Relaxed surfaces of ZnCeV2O8 (C2/m)

Miller indices refer to the conventional cell with roughly a = 8.5 Å, b = 5.8 Å, c = 6.8 Å, beta = 91.0°. A slab's termination, or an adsorbate's site, needn't be the most stable one. Unless it was free, the lattice is the bulk crystal's, which may come from another functional.

A (10-1) slab (4 Ce, 32 O, 8 V and 4 Zn atoms), relaxed in r2SCAN with the first 16 atoms held:
48
Lattice="5.7787 0 0 0 10.6375 0 0 0 26.1786" pbc="T T F"
V 2.889 10.567 11.078
Zn 2.889 3.259 11.748
Ce 0 8.578 11.748
V 2.889 6.589 12.419
O 2.889 4.982 12.745
O 2.889 10.322 12.761
O 1.417 7.336 13.025
O 4.362 7.336 13.025
O 1.472 2.442 13.153
O 4.306 2.442 13.153
O 0 4.796 13.433
O 0 10.093 13.417
V 0 3.189 13.759
Ce 2.889 1.2 14.43
Zn 0 6.518 14.43
V 0 9.848 15.101
O 1.319 6.531 7.749
O 4.551 4.106 7.915
O 4.242 6.879 7.91
O 0.145 9.113 7.973
V 0.008 7.474 8.343
Ce 2.884 5.44 8.853
O 5.485 1.779 9.141
Zn 5.76 10.584 9.144
V 5.352 3.457 9.247
O 1.169 4.145 9.497
O 0.075 7.262 10.057
O 4.165 4.048 10.392
O 4.358 9.853 10.446
O 1.402 9.879 10.464
O 2.906 6.793 10.741
O 2.832 1.545 10.767
O 0.016 2.985 15.438
O 5.722 8.233 15.412
O 4.292 10.536 15.714
O 1.469 10.563 15.733
O 1.275 5.729 15.786
O 2.964 2.516 16.122
O 4.058 5.633 16.681
V 2.462 6.321 16.932
O 2.596 7.999 17.037
Zn 2.871 9.831 17.034
Ce 5.773 4.338 17.326
V 2.898 2.304 17.835
O 3.035 0.665 18.206
O 1.353 2.899 18.268
O 1.662 5.672 18.264
O 4.209 3.246 18.429
